Relaxed structures: amorphous SiO2/HfO2 with an oxide layer of 75% Ac and 25% Zr

Each slab has the added oxide between SiO2 below and HfO2 above. Learned potentials melted, quenched and relaxed it. DFT then relaxed only its middle, for up to 12 steps.

A slab (Ac6Hf24O109Si24Zr2), relaxed in r2SCAN:
165
Lattice="10.5 0 0 0 10.5 0 0 0 30" pbc="T T F"
O 9.397 2.346 5.357
O 0.727 4.237 5.39
O 8.346 4.826 5.364
O 1.41 1.772 5.826
Si 9.644 3.925 5.758
O 10.32 10.194 5.847
O 3.377 3.662 6.034
O 6.551 6.678 5.97
Si 10.37 1.303 6.143
Si 1.814 3.294 6.237
O 2.364 9.515 6.351
Si 7.235 5.285 6.48
O 6.019 4.172 6.625
O 4.699 8.564 6.576
Si 0.819 9.331 6.802
O 4.219 6.012 6.895
Si 4.443 4.417 7.018
Si 5.361 7.169 6.962
O 0.429 7.787 7.131
O 9.6 4.135 7.345
Si 3.451 9.07 7.48
O 9.992 1.498 7.724
O 1.483 3.366 7.835
O 7.773 5.666 7.99
O 2.749 7.837 8.317
O 0.869 9.965 8.302
O 4.112 3.984 8.542
Si 0.24 4.218 8.464
Si 1.226 7.245 8.479
O 5.928 7.349 8.49
O 4.053 10.207 8.483
O 0.948 5.666 8.575
O 8.108 8.49 8.821
Si 7.446 6.979 8.931
Si 10.428 0.563 8.977
O 6.335 10.434 9.729
O 9.076 0.171 9.767
O 10.114 3.733 9.836
O 1.027 1.257 9.921
O 0.663 7.765 9.897
Si 7.787 9.694 9.902
Si 4.709 10.341 9.955
Si 3.991 4.1 10.155
O 2.617 3.305 10.53
O 7.782 6.582 10.469
O 3.761 1.032 10.592
Si 2.291 1.741 10.741
O 3.739 5.608 10.718
O 7.75 3.211 10.937
O 4.404 9.087 10.924
O 5.206 3.458 11.007
Si 9.3 3.601 11.246
O 7.825 9.027 11.405
Si 0.902 7.649 11.471
Si 8.251 7.458 11.778
Si 6.494 2.877 11.881
O 1.896 8.846 11.938
O 9.882 2.253 11.964
O 9.419 4.903 12.117
O 1.607 6.298 12.101
O 9.896 7.672 12.088
Si 3.23 5.924 12.248
O 1.877 1.581 12.308
Si 3.521 8.904 12.276
O 6.208 1.383 12.359
O 3.909 7.36 12.748
Si 0.462 1.988 13.135
O 7.617 7.024 13.159
O 3.679 4.858 13.325
O 6.452 3.709 13.354
O 3.769 9.939 13.447
Ac 3.997 2.176 13.595
O 0.094 0.685 14.021
O 0.772 3.262 14.063
Ac 10.1 5.861 14.153
Ac 8.263 10.333 14.174
O 8.375 2.283 14.62
Ac 5.709 6.305 14.637
Si 7.022 3.09 14.864
O 9.546 8.336 15.192
O 5.817 2.085 15.381
O 3.024 1.445 15.6
Ac 2.571 9.219 15.619
O 7.074 4.499 15.701
O 1.401 6.827 15.701
O 6.984 8.455 15.806
O 4.412 7.591 16.112
Ac 0.254 2.074 16.282
O 9.595 5.307 16.483
O 8.84 0.095 16.619
Zr 8.724 8.508 16.945
Hf 4.444 1.721 17.019
O 4.512 10.167 17.03
O 4.34 3.749 17.123
O 1.442 4.109 17.232
O 1.059 10.212 17.165
Hf 0.822 6.021 17.324
O 8.266 2.704 17.38
Hf 5.621 8.609 17.379
Zr 8.094 4.639 17.721
O 7.188 6.697 17.943
O 10.07 7.351 18.256
O 7.302 9.521 18.311
Hf 8.06 0.943 18.39
O 2.885 1.749 18.438
O 6.117 1.676 18.511
Hf 3.015 4.22 18.456
O 2.58 6.202 18.568
O 10.173 1.556 18.743
O 4.962 7.836 19.115
Hf 0.997 10.396 19.099
O 9.527 4.432 19.212
O 6.719 4.539 19.458
O 2.447 9.183 19.668
O 9.899 9.469 19.795
Hf 6.401 6.5 19.854
O 1.604 3.586 20.023
O 4.282 3.587 19.989
Hf 10.213 2.908 20.229
Hf 3.11 7.413 20.168
Hf 6.153 2.691 20.252
Hf 9.95 7.577 20.294
O 8.117 1.833 20.392
Hf 3.021 2.051 20.423
O 1.196 1.149 20.812
O 1.19 6.735 20.789
O 8.204 6.719 20.758
O 4.795 1.223 20.865
O 4.651 6.234 20.885
O 2.962 2.511 22.444
O 6.462 2.513 22.445
O 9.956 2.515 22.447
O 2.961 7.763 22.456
O 6.463 7.765 22.458
O 9.954 7.767 22.459
O 2.964 5.238 22.648
O 6.465 5.238 22.65
O 2.963 10.484 22.642
O 6.464 10.485 22.645
O 9.963 10.487 22.645
O 9.964 5.24 22.652
Hf 1.213 1.101 22.927
Hf 4.715 1.099 22.928
Hf 8.213 1.103 22.93
Hf 1.213 6.353 22.942
Hf 4.715 6.351 22.941
Hf 8.213 6.356 22.945
Hf 2.964 3.762 24.03
Hf 6.465 3.762 24.033
Hf 9.964 3.764 24.034
Hf 2.963 9.018 24.037
Hf 6.463 9.018 24.039
Hf 9.962 9.02 24.04
O 1.212 2.47 24.398
O 4.713 2.469 24.4
O 8.212 2.47 24.405
O 1.211 7.723 24.412
O 4.712 7.722 24.413
O 8.211 7.724 24.42
O 1.217 4.91 24.464
O 4.714 4.909 24.463
O 8.215 4.911 24.465
O 1.214 10.165 24.459
O 4.712 10.165 24.459
O 8.214 10.167 24.462

A slab (Ac6Hf24O109Si24Zr2), relaxed in r2SCAN:
165
Lattice="10.5 0 0 0 10.5 0 0 0 30" pbc="T T F"
O 9.19 0.723 5.328
O 6.332 1.3 5.308
O 3.861 0.31 5.471
O 1.359 10.039 5.554
O 3.289 8.157 5.734
O 3.444 5.372 5.887
Si 7.74 1.018 6.082
Si 2.856 9.693 6.117
Si 10.483 0.13 6.199
Si 4.929 1.329 6.161
O 4.402 2.863 6.241
Si 3.821 6.833 6.513
O 5.456 6.79 6.531
Si 3.469 4.04 6.837
O 7.414 4.981 6.8
O 1.947 3.514 6.886
O 8.003 7.577 6.897
O 7.447 10.14 6.864
O 9.841 3.925 7.035
O 0.426 1.409 7.069
O 7.867 2.301 7.068
O 9.927 9.384 7.073
Si 6.879 6.454 7.225
Si 0.567 2.962 7.461
Si 8.284 3.799 7.496
Si 8.409 9.022 7.502
O 5.157 0.792 7.695
O 3.045 9.826 7.747
O 3.082 6.84 7.992
O 3.98 4.497 8.342
O 5.314 8.679 8.515
Si 4.472 10.071 8.52
O 6.716 6.516 8.845
O 0.556 2.949 9.079
O 8.104 3.951 9.088
Si 3.426 5.8 9.141
O 8.279 9.181 9.094
O 10.162 5.311 9.591
Si 5.742 7.563 9.693
O 0.184 7.84 9.931
O 4.242 0.011 10.046
O 2.119 5.738 10.049
O 4.523 6.474 10.106
Si 8.646 5.124 10.151
Si 9.092 8.253 10.229
Si 0.64 6.322 10.36
O 8.423 6.799 10.537
O 2.267 1.621 10.582
Si 0.838 2.392 10.576
O 10.19 1.29 10.975
O 5.984 8.157 11.134
Si 3.445 0.747 11.227
O 8.399 4.434 11.537
O 9.138 9.288 11.459
O 0.955 3.526 11.743
Si 9.646 0.201 12.037
O 0.583 6.151 11.976
O 4.44 1.64 12.118
O 2.849 10.044 12.171
Ac 4.175 7.416 12.691
Si 1.095 4.782 12.793
O 8.417 0.834 12.886
O 0.31 10.334 13.105
O 2.587 5.111 13.372
Si 1.817 9.8 13.434
O 5.839 3.42 13.546
Si 5.082 2.02 13.557
Ac 7.889 4.614 13.725
O 1.884 8.21 13.651
O 6.058 0.774 14.044
O 0.018 4.727 14.011
Si 7.605 0.296 14.187
O 5.721 6.15 14.331
O 7.74 9.235 14.497
O 4.908 8.662 14.559
O 2.174 0.106 14.757
O 4.018 2.157 14.763
Ac 0.36 6.949 15.147
O 8.268 1.19 15.42
Ac 4.104 4.503 15.351
Zr 6.52 7.793 15.38
O 8.315 6.423 15.451
Ac 4.24 0.029 16.167
O 7.924 3.742 16.202
O 2.24 5.809 16.435
Ac 0.496 0.279 16.547
Si 7.922 2.17 16.687
O 9.856 8.651 16.886
O 6.004 8.971 16.963
O 2.365 9.14 17.105
Hf 8.152 5.507 17.303
O 6.456 6.55 17.35
O 2.444 1.499 17.389
O 6.517 1.816 17.39
O 10.108 6.063 17.454
O 9.207 1.925 17.659
O 4.401 3.634 17.942
O 0.789 3.778 18.248
Hf 1.481 5.659 18.195
Hf 5.93 8.069 18.712
Hf 9.717 8.094 18.739
Hf 2.656 2.804 18.77
O 3.912 7.217 18.758
O 7.676 4.011 18.867
Hf 2.519 8.87 19.026
O 7.807 9.09 19.003
O 4.476 9.705 18.987
O 0.557 9.851 19.003
Hf 5.848 2.781 19.088
O 1.075 7.352 19.157
O 8.464 6.476 19.301
Hf 9.848 2.837 19.378
O 2.679 4.857 19.783
O 4.087 1.979 19.91
O 1.103 2.024 19.991
O 6.386 1.036 20.14
O 5.933 6.375 20.245
O 9.254 1.119 20.361
Zr 3.909 6.287 20.534
Hf 7.62 5.156 20.622
Hf 7.807 10.173 20.634
Hf 4.563 0.168 20.73
O 2.547 10.384 20.67
Hf 0.569 0.201 20.804
O 6.146 3.723 20.934
O 9.372 3.966 20.935
O 2.834 7.932 20.999
O 9.588 9.035 20.985
O 6.03 9.072 21.005
O 0.811 1.752 22.575
O 4.308 1.752 22.577
O 7.81 1.752 22.576
O 0.812 7.003 22.579
O 4.309 7.002 22.58
O 7.807 7.004 22.58
O 0.809 4.274 22.768
O 4.309 4.274 22.773
O 7.81 4.274 22.771
O 0.809 9.523 22.77
O 4.312 9.526 22.769
O 7.808 9.524 22.773
Hf 2.559 3.156 23.061
Hf 6.059 3.157 23.061
Hf 9.559 3.156 23.06
Hf 2.56 8.406 23.063
Hf 6.058 8.405 23.066
Hf 9.559 8.406 23.065
Hf 0.81 0.491 24.157
Hf 4.311 0.491 24.158
Hf 7.81 0.489 24.159
Hf 0.81 5.739 24.158
Hf 4.309 5.74 24.161
Hf 7.809 5.74 24.159
O 2.558 1.78 24.533
O 6.06 1.774 24.528
O 9.559 1.776 24.529
O 2.559 7.03 24.536
O 6.056 7.025 24.536
O 9.56 7.027 24.533
O 2.557 4.588 24.587
O 6.06 4.585 24.59
O 9.56 4.587 24.588
O 2.561 9.84 24.586
O 6.059 9.834 24.595
O 9.56 9.836 24.591

A slab (Ac6Hf24O109Si24Zr2), relaxed in r2SCAN:
165
Lattice="10.5 0 0 0 10.5 0 0 0 30" pbc="T T F"
O 3.067 4.83 5.372
O 4.667 7.1 5.441
O 5.625 4.54 5.492
O 2.52 8.545 5.568
O 5.421 1.825 5.753
O 1.335 2.779 5.782
O 0.708 10.421 5.825
Si 4.436 5.567 5.886
O 0.04 7.7 5.902
O 4.965 9.688 5.885
O 9.241 5.176 6.013
Si 4.02 8.399 6.177
O 3.071 0.876 6.274
O 7.597 3.036 6.251
Si 1.106 8.886 6.285
Si 1.522 1.25 6.388
Si 5.995 3.208 6.357
Si 2.011 4.146 6.414
Si 4.64 0.647 6.519
Si 10.241 6.297 6.68
O 1.077 5.396 6.868
Si 8.636 4.002 6.982
O 4.352 5.691 7.507
O 9.753 3.099 7.723
O 2.792 3.655 7.768
O 3.855 8.33 7.806
O 1.115 1.322 7.933
O 5.402 3.393 7.881
O 1.316 8.785 7.912
O 5.012 0.699 8.103
O 7.817 4.798 8.138
O 9.558 6.74 8.1
Si 4.153 4.334 8.366
Si 10.461 2.067 8.741
Si 2.661 8.774 8.829
Si 8.626 5.834 9.068
O 9.408 0.959 9.307
O 3.089 10.163 9.494
Si 4.422 0.582 9.61
O 4.225 4.69 9.917
O 7.696 6.812 9.929
O 0.566 2.933 9.964
O 9.396 4.924 10.13
O 2.399 7.823 10.106
O 1.435 5.441 10.187
O 3.863 1.884 10.423
O 5.676 0.041 10.524
O 5.222 7.242 10.568
Si 0.316 4.374 10.675
Si 9.074 0.577 10.836
Si 4.624 5.765 11.038
Si 1.974 6.636 11.125
O 8.721 9.488 11.087
Si 6.692 6.814 11.167
O 7.766 1.462 11.367
O 6.07 5.377 11.746
Si 6.363 0.72 11.842
O 10.264 0.911 11.835
O 3.31 6.062 11.923
Si 3.76 1.632 12.073
O 0.217 4.337 12.257
O 1.02 7.216 12.26
O 3.341 0.125 12.374
O 7.344 7.603 12.418
O 5.358 1.779 12.524
Si 8.15 9.031 12.561
O 2.709 2.64 12.792
Ac 1.29 9.675 12.767
O 6.913 10.079 12.885
Ac 9.406 2.727 13.432
O 9.217 8.889 13.74
Si 2.063 2.412 14.327
O 0.93 1.174 14.355
Ac 0.571 6.027 14.446
O 9.08 4.833 14.632
O 1.199 3.695 14.768
O 7.555 2.401 15.045
O 1.706 8.605 15.066
O 3.384 2.052 15.173
Ac 6.964 8.052 15.641
O 4.428 9.486 15.704
O 7.745 10.223 15.815
Si 7.388 1.256 16.165
Zr 3.28 7.852 16.3
Ac 10.484 10.02 16.339
Hf 3.947 0.708 16.471
O 5.073 6.878 16.643
O 1.878 6.471 16.732
O 8.764 6.904 16.684
O 5.869 1.423 16.846
Ac 8.573 4.239 16.778
O 1.986 0.693 17.091
O 8.755 1.622 17.054
O 3.306 8.194 18.272
O 7.019 8.127 18.438
O 4.085 0.173 18.516
O 7.086 5.564 18.532
O 0.066 8.17 18.456
O 3.606 2.66 18.627
O 0.047 2.856 18.605
O 10.394 5.536 18.588
O 10.476 0.313 18.73
O 7.167 2.928 18.691
O 3.592 5.62 18.782
Zr 1.708 6.76 18.805
Hf 5.34 6.778 18.772
Hf 8.808 6.991 18.768
O 7.161 0.371 18.88
Hf 1.736 1.682 18.894
Hf 5.481 1.657 19.068
Hf 8.836 1.628 19.156
Hf 3.567 9.476 20.094
Hf 3.58 4.17 20.168
Hf 0.061 4.261 20.196
Hf 7.097 4.318 20.222
O 5.213 8.289 20.189
Hf 0.086 9.418 20.188
Hf 7.021 9.405 20.177
O 1.845 8.323 20.31
O 8.807 8.365 20.301
O 1.817 3.132 20.392
O 1.919 0.388 20.489
O 5.351 3.124 20.467
O 8.855 3.13 20.537
O 1.728 5.623 20.579
O 5.426 5.645 20.58
O 8.781 5.683 20.581
O 5.321 0.342 20.679
O 8.893 0.33 20.721
O 0.088 4.477 22.296
O 3.585 4.475 22.297
O 7.085 4.476 22.295
O 0.086 9.727 22.294
O 3.585 9.725 22.295
O 7.087 9.726 22.293
O 0.088 1.754 22.489
O 3.587 1.753 22.489
O 7.086 1.753 22.488
O 0.087 7.003 22.489
O 3.587 7.002 22.492
O 7.088 7.002 22.488
Hf 1.836 0.64 22.779
Hf 5.336 0.64 22.778
Hf 8.837 0.641 22.777
Hf 1.836 5.889 22.781
Hf 5.336 5.889 22.78
Hf 8.837 5.89 22.78
Hf 0.087 3.225 23.878
Hf 3.587 3.225 23.88
Hf 7.087 3.225 23.879
Hf 0.087 8.477 23.879
Hf 3.588 8.475 23.88
Hf 7.087 8.475 23.876
O 8.835 9.77 24.25
O 1.838 2.078 24.303
O 5.337 2.079 24.303
O 8.836 2.078 24.302
O 1.834 4.52 24.255
O 5.336 4.521 24.255
O 8.836 4.519 24.252
O 1.837 7.329 24.305
O 5.338 7.33 24.302
O 8.837 7.328 24.304
O 1.835 9.77 24.253
O 5.337 9.771 24.252

A slab (Ac6Hf24O109Si24Zr2), relaxed in r2SCAN:
165
Lattice="10.5 0 0 0 10.5 0 0 0 30" pbc="T T F"
O 4.816 9.271 5.481
O 5.303 1.534 5.607
O 2.946 6.941 5.704
O 7.318 10.379 5.692
O 1.127 8.597 5.795
O 5.71 4.229 5.908
Si 5.718 0.02 6.055
O 1.994 0.681 6.124
O 5.503 6.865 6.189
Si 4.252 7.87 6.197
O 0.053 6.23 6.271
O 7.854 5.862 6.407
Si 1.434 7.113 6.39
O 9.991 10.393 6.398
Si 5.011 2.874 6.489
O 3.381 3.003 6.455
O 0.699 2.908 6.564
Si 1.025 9.971 6.623
Si 8.499 0.38 6.704
O 8.59 2.023 6.682
Si 6.28 5.552 6.695
Si 2.096 2.129 6.88
Si 9.253 5.872 7.239
Si 9.8 2.844 7.412
O 5.594 0.103 7.678
O 3.852 8.416 7.664
O 9.397 4.352 7.778
O 5.571 2.79 8.034
O 1.685 7.072 8.009
O 8.112 10.235 8.147
O 1.512 9.627 8.153
O 6.005 5.307 8.296
O 2.183 1.842 8.485
O 9.069 6.907 8.503
Si 2.499 8.381 8.545
O 10.091 1.973 8.748
Si 6.66 10.375 8.86
Si 5.738 3.947 9.173
O 6.461 8.86 9.456
Si 0.998 2.133 9.581
O 7.203 3.51 9.841
O 6.554 0.938 10.047
O 1.242 3.658 10.063
Si 9.326 7.039 10.107
O 2.824 8.369 10.116
O 10.426 5.866 10.26
O 4.726 3.944 10.413
O 2.669 5.821 10.455
Si 1.255 5.108 10.742
Si 7.298 2.189 10.768
O 5.036 7.126 10.786
Si 6.404 8.011 10.823
O 0.796 1.233 10.912
O 7.644 6.683 10.867
Si 3.432 7.148 11.012
O 9.635 8.299 10.974
O 8.725 1.722 11.272
O 6.268 2.484 12.018
Si 5.203 3.774 11.997
Si 10.132 1.418 12.056
O 6.66 8.918 12.082
O 8.83 4.737 12.226
O 6.145 5.049 12.345
O 1.035 5.019 12.367
Si 7.575 5.759 12.37
O 3.094 7.179 12.579
O 10.432 2.761 12.916
O 4.044 3.556 13.016
Si 10.197 4.333 13.011
O 10.002 0.343 13.194
O 3.551 9.694 13.242
Ac 5.542 0.288 13.332
Ac 9.273 8.64 13.54
O 7.714 6.654 13.657
Si 2.907 8.341 13.785
O 1.337 8.383 14.162
O 10.211 4.681 14.556
Ac 2.939 5.044 14.696
O 6.848 9.401 14.834
O 3.684 7.637 15.062
O 7.72 1.647 15.264
O 2.049 2.979 15.437
O 4.868 0.95 15.744
Ac 10.086 1.888 15.825
O 9.748 7.636 15.767
Ac 6.215 7.106 15.887
O 1.635 0.413 16.227
Hf 9.905 5.778 16.202
Hf 6.868 0.268 16.316
O 4.777 5.012 16.352
Zr 3.113 1.684 16.457
O 8.031 5.325 16.569
O 1.444 5.842 16.602
Ac 1.463 8.577 16.727
O 8.763 10.153 16.798
O 5.862 8.994 17.439
O 10.149 3.947 17.648
O 3.002 3.419 18.039
O 6.64 3.494 18.285
Hf 4.859 4.638 18.307
O 3.472 0.93 18.367
O 10.11 1.297 18.355
O 6.439 6.138 18.414
O 10.024 6.245 18.39
O 6.742 0.69 18.473
Zr 8.232 4.763 18.541
Hf 1.437 4.939 18.477
O 3.253 5.942 18.57
O 3.115 8.737 18.66
Hf 4.8 9.95 18.826
Hf 8.928 10.205 18.752
O 0.066 8.986 18.947
O 8.168 8.523 19.723
Hf 3.085 2.182 19.917
Hf 6.642 2.164 19.905
O 4.83 3.28 19.966
O 8.488 3.323 19.999
O 1.354 3.547 19.991
Hf 3.341 7.301 20.014
Hf 6.609 7.289 20.048
Hf 9.975 7.417 19.98
Hf 10.269 2.263 20.05
O 1.378 6.423 20.279
O 5.076 8.566 20.25
O 8.341 6.04 20.411
O 4.946 0.804 20.466
O 8.5 0.823 20.471
O 1.431 1.002 20.515
O 4.925 6.032 20.504
O 3.168 2.022 22.108
O 6.664 2.018 22.11
O 10.168 2.017 22.114
O 3.17 7.272 22.116
O 6.666 7.268 22.119
O 10.165 7.268 22.118
O 3.163 4.745 22.311
O 6.664 4.744 22.31
O 10.169 4.741 22.309
O 3.164 9.996 22.313
O 6.667 9.991 22.308
O 10.165 9.992 22.305
Hf 1.414 0.608 22.595
Hf 4.917 0.606 22.596
Hf 8.415 0.607 22.595
Hf 1.416 5.856 22.603
Hf 4.915 5.858 22.603
Hf 8.418 5.858 22.601
Hf 3.165 3.269 23.695
Hf 6.664 3.271 23.693
Hf 10.166 3.271 23.696
Hf 3.165 8.522 23.7
Hf 6.667 8.52 23.7
Hf 10.166 8.524 23.698
O 1.423 1.976 24.068
O 4.917 1.976 24.068
O 8.409 1.979 24.066
O 1.414 4.416 24.128
O 4.911 4.416 24.124
O 8.417 4.418 24.121
O 1.422 7.228 24.072
O 4.916 7.225 24.078
O 8.418 7.228 24.074
O 1.411 9.669 24.122
O 4.917 9.665 24.122
O 8.416 9.669 24.122

A slab (Ac6Hf24O109Si24Zr2), relaxed in r2SCAN:
165
Lattice="10.5 0 0 0 10.5 0 0 0 30" pbc="T T F"
O 3.835 1.949 5.396
O 5.42 7.312 5.394
O 4.566 9.791 5.478
O 4.214 4.76 5.643
O 7.179 9.641 5.556
O 2.009 0.063 5.829
O 2.869 7.014 5.934
O 0.617 8.298 5.886
O 9.753 10.49 5.888
Si 3.579 0.453 6.039
O 0.619 5.64 6.022
Si 5.799 8.831 5.961
Si 4.319 6.324 6.138
O 7.817 1.751 6.245
Si 3.627 3.347 6.242
Si 8.202 0.136 6.368
O 2.006 3.444 6.419
Si 0.658 9.84 6.384
O 9.778 3.491 6.53
Si 1.352 7.005 6.482
Si 0.667 4.243 6.852
Si 8.435 2.931 7.23
O 3.978 0.544 7.617
O 4.425 3.103 7.637
O 5.976 8.555 7.554
O 4.625 6.351 7.741
O 7.401 4.099 7.753
O 0.725 9.852 7.993
O 8.092 10.269 7.963
O 1.272 7.04 8.116
Si 4.677 1.736 8.476
O 0.771 4.534 8.45
O 8.822 2.155 8.597
Si 5.634 7.336 8.567
O 6.238 1.427 8.8
Si 7.788 0.97 9.011
O 6.863 6.361 9.016
Si 6.862 4.734 9.18
Si 0.688 5.964 9.223
O 2.655 8.659 9.366
Si 1.314 9.596 9.499
O 5.349 4.392 9.69
O 9.728 6.508 9.722
O 4.029 2.122 9.899
O 5.16 8.107 9.888
O 7.769 4.24 10.449
O 0.215 8.803 10.365
O 1.82 0.321 10.46
O 8.079 0.573 10.514
Si 3.673 8.232 10.513
O 1.464 5.74 10.599
Si 4.555 3.4 10.747
Si 9.618 7.714 10.828
O 8.164 8.443 10.838
O 3.624 6.787 11.235
O 3.398 4.217 11.493
Si 7.919 9.889 11.645
O 3.689 9.291 11.699
O 5.792 3.022 11.77
Si 2.585 5.616 11.773
Si 2.686 0.096 11.935
Si 7.277 3.785 11.95
O 6.405 9.797 12.149
O 3.58 1.34 12.337
O 9.828 7.207 12.346
Ac 6.026 7.267 12.532
O 8.178 2.759 12.781
O 8.979 10.234 12.769
O 7.11 5.017 12.97
O 1.587 10.082 12.983
Ac 10.485 1.5 13.086
O 2.174 5.88 13.261
Ac 5.713 1.135 13.591
Si 9.237 7.448 13.866
O 7.726 7.963 13.942
O 4.738 7.515 14.395
O 1.836 1.865 14.644
O 9.163 5.952 14.609
Ac 2.405 8.101 14.733
O 9.93 3.146 14.804
Zr 8.198 4.06 14.791
O 3.894 10.458 14.848
O 10.309 8.107 14.881
Si 3.179 1.301 15.348
O 4.313 2.511 15.255
O 6.948 2.594 15.42
O 6.403 5.14 15.904
Ac 1.466 3.808 16.117
O 1.247 6.222 16.232
Hf 9.872 6.635 16.451
Ac 5.846 7.532 16.469
Hf 5.561 3.564 16.6
O 2.76 1.317 16.916
O 9.055 4.709 16.88
O 8.464 8.045 16.946
O 3.576 8.354 17.049
O 3.763 4.342 17.218
O 6.717 3.514 18.395
O 6.82 9.502 18.571
O 1.644 3.124 18.69
O 4.475 6.473 18.733
O 9.728 6.505 18.652
Hf 8.31 4.847 18.777
O 7.106 6.484 18.76
O 1.697 9.909 18.782
Hf 2.87 1.21 18.853
O 1.977 6.479 18.906
Zr 8.298 8.198 18.922
Hf 3.187 8.275 18.962
Hf 3.251 4.783 19.123
O 4.23 10.324 19.229
O 4.236 2.642 19.315
O 9.977 1.241 20.02
O 9.776 4.439 20.069
O 9.857 8.485 20.189
Hf 5.909 3.094 20.298
Hf 0.582 6.53 20.27
Hf 5.733 6.504 20.336
Hf 5.877 9.884 20.265
Hf 0.511 2.919 20.352
Hf 0.53 10.084 20.37
O 4.618 8.22 20.494
O 4.632 4.772 20.602
O 6.685 1.255 20.727
O 7.182 4.731 20.727
O 1.957 1.266 20.784
O 1.801 4.752 20.799
O 1.815 8.2 20.804
O 7.153 8.185 20.803
O 0.688 2.98 22.448
O 5.934 2.996 22.447
O 0.692 6.483 22.449
O 5.937 6.486 22.447
O 0.685 9.989 22.442
O 5.935 9.983 22.44
O 3.212 2.99 22.646
O 8.462 2.989 22.642
O 3.215 6.487 22.643
O 8.467 6.484 22.636
O 3.212 9.989 22.635
O 8.459 9.985 22.646
Hf 2.097 1.238 22.929
Hf 7.35 1.238 22.928
Hf 2.099 4.738 22.934
Hf 7.346 4.738 22.932
Hf 2.1 8.238 22.926
Hf 7.348 8.233 22.928
Hf 4.683 2.989 24.033
Hf 9.933 2.985 24.03
Hf 4.685 6.488 24.032
Hf 9.932 6.484 24.029
Hf 4.683 9.987 24.023
Hf 9.935 9.985 24.028
O 0.726 1.233 24.402
O 5.976 1.239 24.395
O 0.726 4.733 24.404
O 5.977 4.741 24.407
O 0.727 8.24 24.396
O 5.977 8.238 24.399
O 3.536 1.236 24.454
O 8.787 1.238 24.456
O 3.536 4.741 24.463
O 8.785 4.738 24.458
O 3.536 8.242 24.453
O 8.786 8.231 24.456
